Relaxed structures: amorphous Hf50Ti25Te25 oxide

A learned potential made each cell by melting and quenching, and DFT then relaxed it at 0 K.

A cell of the glass, with its volume free (Hf17O66Te8Ti8), relaxed in r2SCAN+rVV10:
99
Lattice="10.9951 0 0 0 10.9951 0 0 0 10.9951" pbc="T T T"
O 2.143 7.919 0.402
O 7.367 8.445 0.421
O 8.421 1.579 0.464
O 4.575 8.923 0.512
Hf 3.914 6.882 0.935
Te 9.227 8.907 1.082
O 5.257 4.188 1.211
O 2.609 10.433 1.306
O 3.118 2.771 1.439
Hf 6.945 5.578 1.391
O 10.874 10.071 1.66
O 4.884 0.524 2.131
O 7.932 3.87 2.054
O 0.285 7.229 2.128
Hf 1.476 8.875 2.137
Te 7.724 1.999 2.157
O 5.506 6.708 2.214
Ti 4.573 9.773 2.281
O 8.272 6.693 2.529
O 8.303 9.774 2.483
Hf 2.987 1.159 2.726
Ti 4.113 3.995 2.737
O 3.263 5.594 2.704
O 3.335 8.119 2.779
O 9.398 1.77 3.058
O 1.004 1.102 3.176
Ti 10.051 6.573 3.191
O 5.799 9.06 3.41
Te 10.458 0.125 3.632
O 3.423 10.488 3.897
O 5.321 4.474 3.966
Hf 4.541 6.806 4.022
Hf 7.621 8.427 4.025
O 3.593 2.602 4.056
O 1.037 9.354 4.082
O 0.067 5.71 4.433
O 9.716 7.925 4.356
O 6.476 6.795 4.504
O 6.448 1.913 4.818
O 7.823 10.259 5.072
Ti 2.525 9.422 5.176
Te 9.983 3.967 5.37
O 8.697 5.366 5.415
Te 5.867 0.277 5.456
O 10.589 0.774 5.507
O 4.06 8.314 5.548
Hf 4.691 3.397 5.758
O 4.382 5.731 5.836
Hf 10.835 7.187 6.032
O 1.717 7.807 6.169
O 7.74 7.958 6.163
Hf 6.812 5.984 6.288
O 2.135 10.75 6.353
O 8.946 2.864 6.548
O 6.389 4.022 6.675
O 10.128 9.078 6.743
O 4.874 1.475 6.773
O 0.005 4.781 6.759
Ti 8.215 9.609 6.819
Te 0.504 0.44 7.127
O 3.271 3.636 7.104
O 0.909 2.237 7.16
Hf 3.594 7.106 7.208
O 6.593 10.633 7.193
Ti 7.89 3.393 7.913
O 2.164 5.92 7.937
O 5.596 6.717 7.859
O 10.238 6.945 7.911
Hf 1.532 3.966 7.976
O 7.866 5.481 8.066
O 9.119 10.776 8.193
Hf 5.44 0.854 8.691
O 7.335 1.824 8.743
O 8.001 8.51 8.691
Hf 10.158 8.844 8.881
O 4.345 10.241 8.953
O 9.151 3.65 9.131
O 3.368 7.787 9.127
O 1.128 8.891 9.173
Hf 9.544 5.624 9.348
Ti 6.318 5.726 9.316
O 5.514 4.192 9.381
O 10.49 1.472 9.645
O 0.459 4.999 9.553
Ti 8.655 0.783 9.734
Hf 1.521 6.758 9.749
O 1.89 0.325 9.757
O 2.038 2.963 9.793
Te 6.454 8.894 9.838
O 6.832 10.764 9.968
O 4.558 1.825 10.103
Hf 2.929 9.587 10.163
O 10.411 7.292 10.305
O 9.4 10.046 10.527
O 7.908 5.66 10.62
Te 1.009 1.622 10.722
Hf 3.967 3.575 10.68
O 2.971 5.486 10.736
O 5.574 6.482 10.787

A cell of the glass, with its volume free (Hf16O66Te8Ti9), relaxed in r2SCAN+rVV10:
99
Lattice="10.7902 0 0 0 10.7902 0 0 0 10.7902" pbc="T T T"
O 7.973 2.699 0.086
Te 3.797 4.02 0.076
O 2.29 5.36 0.143
Ti 9.522 5.986 0.095
O 3.415 8.358 0.074
O 2.174 2.931 0.329
O 4.821 1.979 0.503
O 0.975 8.808 0.534
O 7.626 10.038 0.69
Ti 0.809 4.252 0.994
O 6.058 7.761 1.047
Hf 2.404 10.214 1.057
O 9.28 7.611 1.246
Hf 9.904 9.565 1.229
O 0.264 5.917 1.512
O 6.17 4.112 1.647
Ti 4.207 7.746 1.639
O 4.272 5.996 1.717
O 0.559 0.096 1.819
O 8.465 5.286 1.854
O 4.966 10.358 1.939
O 6.824 1.442 2.109
Hf 7.922 3.21 2.113
O 2.85 1.082 2.319
Ti 4.704 1.394 2.253
Hf 6.299 5.916 2.35
Hf 6.789 9.24 2.412
O 2.815 8.812 2.542
O 0.721 3.393 2.55
O 9.362 1.935 2.999
Te 9.506 6.687 3.005
O 8.677 9.929 3
O 7.689 7.383 3.174
O 5.25 7.919 3.244
O 0.115 8.307 3.199
Hf 0.67 1.511 3.311
O 4.972 2.415 3.897
O 7.574 3.952 3.996
Ti 1.702 8.548 4.023
O 5.476 5.403 4.193
O 2.72 6.664 4.218
O 6.366 10.291 4.223
Hf 8.436 0.639 4.341
Te 2.123 4.856 4.435
O 1.673 10.335 4.444
O 1.715 2.256 4.907
Ti 6.092 3.458 4.908
Ti 5.035 7.072 4.91
Te 4.608 10.539 4.936
O 10.35 0.843 5.036
O 0.358 5.355 4.988
O 3.934 8.755 5.248
O 9.326 7.291 5.482
O 6.479 7.875 5.508
O 7.231 1.92 5.551
O 1.272 8.031 5.918
Hf 1.464 0.707 6.143
O 2.508 4.564 6.24
O 8.289 10.389 6.165
O 5.351 0.187 6.613
Te 9.919 3.423 6.612
O 5.488 4.063 6.593
O 4.305 6.656 6.583
Te 10.716 6.748 6.632
Hf 7.965 8.44 6.617
O 2.863 10.197 6.906
O 9.251 5.095 7.08
Hf 2.985 8.133 7.18
Hf 7.239 0.917 7.423
O 2.747 1.698 7.581
Hf 3.924 4.933 7.577
O 9.837 8.383 7.602
O 8.594 2.587 7.702
O 7.197 6.927 7.848
O 0.36 0.48 7.867
O 0.207 3.233 8.183
O 7.098 9.554 8.195
O 4.5 8.927 8.291
Hf 4.104 0.29 8.403
Te 7.072 5.197 8.523
O 2.693 6.49 8.466
Ti 10.747 9.628 8.622
O 5.753 1.508 8.7
O 1.544 8.695 8.663
O 3.31 3.584 9.062
Hf 1.649 2.053 9.232
O 5.29 5.426 9.152
O 8.208 0.875 9.292
Te 6.001 8.627 9.477
Ti 9.322 2.357 9.63
O 10.627 6.688 9.695
O 2.658 0.389 9.951
O 9.78 9.765 10.05
O 7.846 5.811 10.129
O 5.341 10.29 10.098
Hf 1.747 7.244 10.162
O 10.739 1.594 10.304
O 10.125 4.131 10.682
Hf 6.717 0.973 10.787

A cell of the glass, with its volume free (Hf17O68Te9Ti8), relaxed in r2SCAN+rVV10:
102
Lattice="11.0589 0 0 0 11.0589 0 0 0 11.0589" pbc="T T T"
Hf 0.414 7.191 0.017
O 5.952 6.419 0.44
O 9.499 7.583 0.437
O 10.802 0.743 0.612
O 4.742 1.361 0.674
O 7.037 8.958 0.727
O 2.272 0.512 0.944
O 6.457 3.854 0.914
Hf 1.905 4.533 0.999
O 10.846 5.099 0.955
O 8.855 2.747 1.135
Hf 2.477 9.532 1.305
O 1.306 2.635 1.424
O 3.943 7.907 1.428
Hf 6.51 1.922 1.537
O 3.668 3.76 1.581
Te 9.145 4.54 1.647
O 1.17 7.82 1.821
Te 8.376 8.204 1.806
Ti 3.376 1.979 1.888
O 9.286 9.841 2.029
Ti 0.635 0.966 2.229
O 7.589 0.87 2.835
O 3.813 10.29 2.752
O 1.851 5.322 2.89
O 1.157 10.266 2.89
O 4.962 1.825 3.051
Te 4.217 6.98 3.06
O 10.323 1.291 3.343
O 9.671 4.113 3.41
O 2.468 1.473 3.46
O 5.712 7.964 3.537
Ti 8.891 10.961 3.509
Hf 0.942 6.929 3.624
O 10.012 7.238 3.632
O 2.812 7.876 3.984
Ti 4.143 0.322 4.074
O 7.016 3.321 4.302
O 7.991 9.397 4.286
Te 1.249 3.767 4.845
O 10.307 10.071 4.766
Hf 1.311 9.973 4.879
O 5.595 10.444 4.858
Hf 8.886 2.937 4.964
Te 5.268 3.477 5.061
Ti 6.419 8.648 5.19
O 8.664 0.974 5.294
O 0.883 5.586 5.317
Hf 9.466 8.224 5.262
O 0.681 8.078 5.484
O 4.882 1.71 5.615
O 3.037 10.742 5.565
O 7.647 7.404 5.69
O 10.8 3.223 5.932
O 2.728 3.748 6.002
O 0.76 0.443 6.136
O 5.035 7.648 6.187
Ti 9.983 0.222 6.421
Ti 5.79 0.247 6.585
O 9.8 6.728 6.735
O 8.461 3.638 6.773
O 5.771 3.909 6.8
O 6.81 9.689 6.858
Hf 0.772 6.752 7.204
O 9.64 9.586 7.273
O 2.786 6.691 7.426
O 6.949 1.199 7.548
Hf 2.343 0.3 7.619
O 9.823 1.362 7.707
Te 8.196 6.073 7.737
Te 4.004 8.102 7.68
O 1.58 9.433 7.654
O 4.458 11.048 7.782
O 1.662 2.33 7.906
O 0.9 4.806 8.015
Hf 10.132 3.357 8.115
Te 2.59 3.924 8.248
Ti 6.791 2.985 8.258
Hf 7.848 9.564 8.581
O 9.465 5.19 8.802
O 8.087 7.653 8.824
O 0.76 0.301 9.032
O 0.177 7.476 8.998
O 4.897 7.285 9.139
Hf 0.047 9.563 9.058
O 8.349 2.72 9.226
O 6.718 4.813 9.25
O 5.426 2.452 9.288
O 3.081 0.928 9.5
O 6.126 9.823 9.532
O 9.262 10.465 9.726
Hf 4.995 0.492 9.919
O 10.713 2.649 9.922
O 2.249 3.512 10.161
Hf 1.367 1.622 10.43
Hf 9.135 1.359 10.544
Te 5.468 4.8 10.67
O 1.069 9.144 10.768
O 2.041 6.104 10.875
Hf 5.374 8.341 10.868
O 3.989 9.807 10.905
O 7.167 0.954 10.981

A cell of the glass, with its volume free (Hf17O66Te8Ti8), relaxed in r2SCAN+rVV10:
99
Lattice="10.8049 0 0 0 10.8049 0 0 0 10.8049" pbc="T T T"
O 7.497 4.847 0.029
O 9.783 3.537 0.244
O 4.105 2.084 0.308
O 0.896 8.366 0.39
O 6.945 2.217 0.682
Hf 3.198 4.025 0.747
O 9.705 1.093 0.851
O 6.4 6.949 0.955
O 5 9.423 1.086
O 1.275 4.751 1.233
Hf 10.403 9.883 1.265
O 3.991 5.804 1.384
Ti 8.775 4.612 1.463
Hf 0.362 2.495 1.575
O 9.302 6.369 1.618
Hf 0.548 6.586 1.563
O 1.077 0.411 1.747
Hf 3.097 0.848 1.809
Te 3.463 8.071 1.808
Hf 6.723 8.781 2.041
O 2.42 2.693 2.15
O 5.024 3.72 2.181
O 8.642 9.329 2.207
Te 6.387 2.433 2.503
Hf 5.713 5.727 2.543
O 7.342 4.408 2.615
O 4.975 1.097 2.657
O 9.859 3.713 2.727
O 0.016 8.396 2.731
O 2.188 6.993 2.94
O 3.182 9.674 2.862
O 4.878 7.67 2.991
O 7.304 7.187 3.305
O 10.73 5.942 3.561
O 0.463 2.144 3.723
Hf 9.208 7.646 3.677
O 6.37 9.903 3.658
O 2.869 0.883 4.162
Hf 4.583 10.43 4.271
Hf 0.105 3.963 4.539
O 5.409 5.381 4.547
Ti 1.366 6.699 4.625
O 10.479 10.608 4.783
Ti 1.261 0.99 4.941
Te 8.433 0.187 5.131
O 1.744 5.029 5.084
O 8.753 9.047 5.269
O 10.351 7.202 5.491
O 5.24 1.076 5.599
O 1.815 8.25 5.604
O 6.93 3.116 5.935
O 9.625 4.423 5.945
Te 5.076 3.091 6.047
Te 5.83 6.491 6.005
O 4.442 9.481 6.013
O 7.717 6.231 6.125
O 9.255 1.656 6.178
O 0.949 2.333 6.248
Hf 10.762 9.089 6.3
O 1.388 10.663 6.54
O 7.34 10.744 6.769
Ti 9.392 6.191 7.005
O 3.698 6.784 7.007
O 5.377 4.934 7.148
Ti 5.38 0.055 7.298
Hf 8.488 3.264 7.256
Hf 3.002 8.662 7.279
Ti 0.059 1.097 7.505
O 9.785 10.378 7.529
O 0.488 5.948 7.648
O 4.95 2.278 7.745
O 9.327 7.891 7.992
O 1.112 8.61 8.13
O 6.068 9.228 8.073
O 3.704 10.365 8.198
O 8.914 5.05 8.312
O 9.905 2.385 8.554
Hf 8.07 9.613 8.612
Hf 4.191 5.99 8.809
O 7.453 2.894 8.96
O 6.114 6.549 9.026
O 0.897 0.524 9.09
Te 0.543 4.831 9.161
O 5.623 0.569 9.296
O 3.759 7.947 9.294
O 8.252 0.501 9.537
Te 2.595 1.258 9.455
Ti 0.06 8.114 9.508
O 2.376 5.248 9.57
Hf 5.667 2.549 9.784
O 4.621 4.257 9.896
Hf 4.975 9.521 9.868
Ti 8.83 2.01 10.183
O 10.741 6.311 10.228
Te 7.518 6.645 10.242
O 9.671 9.296 10.176
O 7.003 8.967 10.363
O 1.637 2.568 10.559
O 3.042 10.665 10.692

A cell of the glass, with its volume free (Hf16O66Te8Ti9), relaxed in r2SCAN+rVV10:
99
Lattice="10.854 0 0 0 10.854 0 0 0 10.854" pbc="T T T"
O 3.804 3.268 0.031
Te 1.895 9.011 0.047
Ti 2.318 4.541 0.234
O 6.14 4.063 0.304
O 8.283 8.201 0.428
O 0.197 8.398 0.443
Te 4.89 7.095 0.526
Te 6.386 10.39 0.477
O 4.662 0.412 0.584
O 6.922 1.575 0.586
O 8.674 5.243 0.813
Ti 5.172 2.471 1.039
Hf 10.317 3.746 1.418
Hf 9.56 9.437 1.449
O 2.713 5.744 1.544
O 6.358 6.619 1.67
O 2.203 0.271 1.777
O 1.577 3.497 1.765
Hf 7.155 4.713 2.11
O 3.881 2.051 2.335
O 8.464 0.06 2.501
O 8.581 3.338 2.496
Ti 3.812 10.663 2.471
O 10.643 1.96 2.596
O 5.766 3.408 2.6
O 3.835 8.886 2.812
O 0.232 9.847 2.767
O 10.673 5.097 2.946
Hf 1.782 1.798 3.049
O 5.595 0.26 3.145
O 9.301 8.096 3.17
Hf 1.856 5.227 3.34
Ti 8.956 1.731 3.508
O 1.393 7.364 3.637
O 6.88 8.896 3.66
O 7.799 5.504 3.914
Ti 7.2 10.609 3.996
O 7.145 1.776 4.096
Hf 5.068 2.154 4.08
O 3.317 0.717 4.165
O 2.619 3.428 4.186
Te 0.119 8.724 4.26
O 3.51 5.962 4.434
Hf 7.82 7.401 4.524
Hf 3.23 7.998 4.612
Hf 9.703 4.824 4.73
O 1.899 9.592 4.835
O 9.179 0.299 4.901
O 9.599 2.824 4.974
O 1.161 1.544 5.178
O 5.288 3.954 5.153
O 0.798 4.925 5.25
O 5.587 7.186 5.342
O 9.696 6.82 5.355
Ti 4.644 5.362 5.912
O 4.204 9.301 5.916
O 6.817 10.36 5.917
O 4.796 1.288 5.976
Hf 2.729 0.081 6.115
Hf 1.813 3.422 6.093
Hf 10.225 1.288 6.304
O 2.182 7.482 6.35
O 7.341 2.207 6.577
O 7.695 7.704 6.585
O 8.836 4.894 6.718
O 3.149 4.76 6.918
Te 5.617 8.321 6.953
Te 6.178 0.807 7.157
O 0.114 3.038 7.226
O 0.715 10.793 7.177
O 2.612 1.927 7.271
Ti 7.51 3.845 7.411
Hf 9.46 6.945 7.409
O 5.937 4.744 7.59
O 4.497 6.893 7.566
O 0.443 5.833 8.04
Hf 2.443 6.547 7.977
O 3.727 10.715 8.066
O 9.345 0.821 8.167
O 10.086 8.675 8.192
O 4.84 2.412 8.725
Ti 10.562 10.28 8.76
Te 3.201 1.43 9.012
O 7.719 3.162 9.031
Te 10.766 4.144 8.999
O 8.589 6.273 9.05
O 1.687 3.56 9.286
O 2.187 7.889 9.433
Hf 5.121 4.371 9.466
O 6.955 10.707 9.583
O 3.472 5.496 9.746
O 1.309 10.421 9.782
Hf 8.45 1.451 9.984
O 6.033 6.369 9.993
O 9.571 10.66 10.581
O 9.935 2.599 10.656
Ti 7.924 6.588 10.665
O 5.249 8.808 10.699
O 0.457 5.003 10.843

A cell of the glass, with its volume free (Hf17O68Te9Ti8), relaxed in r2SCAN+rVV10:
102
Lattice="11.0737 0 0 0 11.0737 0 0 0 11.0737" pbc="T T T"
O 1.961 1.147 0.089
O 10.591 5.099 0.082
O 2.48 5.576 0.085
O 5.925 4.611 0.591
O 10.162 8.041 0.649
O 1.899 9.074 0.554
O 8.285 6.223 0.743
O 7.929 3.208 0.777
O 10.921 10.865 0.908
O 7.896 0.196 1.111
Te 5.866 7.45 1.112
O 3.032 3.379 1.28
O 4.085 0.627 1.352
O 4.006 7.367 1.395
Ti 9.534 0.946 1.54
O 10.387 2.662 1.5
Ti 7.476 4.782 1.775
Hf 10.11 6.436 1.888
Te 0.731 9.415 1.926
Hf 5.942 10.935 1.866
Hf 2.273 1.742 2.014
O 6.412 8.994 1.993
O 0.961 6.536 2.248
O 6.365 6.348 2.641
O 9.286 4.704 2.663
O 1.883 10.738 2.842
Te 2.702 6.368 3.079
O 6.173 1.41 3.17
Te 5.049 2.946 3.221
O 9.534 1.036 3.277
O 0.928 2.304 3.447
O 6.836 4.076 3.357
O 2.385 8.231 3.534
O 4.69 10.175 3.48
Hf 10.057 3.03 3.608
O 9.502 7.406 3.613
O 3.417 1.925 3.773
Ti 3.162 9.869 4.209
O 1.907 5.434 4.515
O 4.409 6.731 4.555
Te 7.362 9.982 4.625
Hf 6.145 5.615 4.659
O 8.544 2.755 4.895
O 4.923 3.9 4.88
O 6.971 8.207 5.087
Hf 1.702 1.889 5.247
O 10.99 3.821 5.285
O 8.117 5.656 5.334
Te 9.121 7.259 5.46
O 2.599 0.135 5.573
O 8.984 9.979 5.62
O 6.298 10.976 5.772
O 10.958 6.661 5.927
O 3.52 8.989 5.903
O 0.068 1.138 6.013
Ti 0.959 5.073 6.039
Ti 4.045 7.263 6.303
O 2.242 3.401 6.49
O 5.578 5.857 6.634
Te 8.563 3.06 6.715
O 6.697 2.878 6.824
O 2.507 6.517 6.848
O 0.654 9.408 6.911
Hf 10.229 10.796 6.982
O 8.636 1.223 7.199
Te 3.901 3.69 7.444
Hf 6.231 0.939 7.467
Hf 2.71 10.238 7.468
O 4.297 1.883 7.563
Hf 0.754 7.536 7.847
O 5.036 7.874 7.826
O 0.578 5.247 7.905
O 4.69 10.569 8.161
O 7.251 10.437 8.293
O 1.542 0.503 8.428
Ti 5.731 6.146 8.502
O 9.923 7.69 8.528
O 2.441 8.654 8.668
O 10.01 10.753 9.03
O 2.904 3.838 9.137
O 5.714 4.301 9.065
Hf 5.925 9.113 9.117
O 7.09 7.065 9.189
O 7.019 1.698 9.333
O 8.46 3.99 9.562
O 4.352 6.258 9.745
O 1.084 6.941 9.742
O 0.191 2.99 9.798
Hf 1.094 4.909 9.816
Hf 8.132 0.07 10.009
Hf 0.384 0.952 9.962
Ti 6.878 3.329 10.187
Hf 8.918 7.549 10.207
O 7.784 9.149 10.387
Te 4.064 0.672 10.49
Hf 2.89 7.622 10.524
O 4.556 8.85 10.499
O 9.487 1.492 10.609
O 4.831 2.398 10.578
O 5.868 10.971 10.788
Ti 9.716 3.463 10.886
Hf 4.066 4.356 10.855
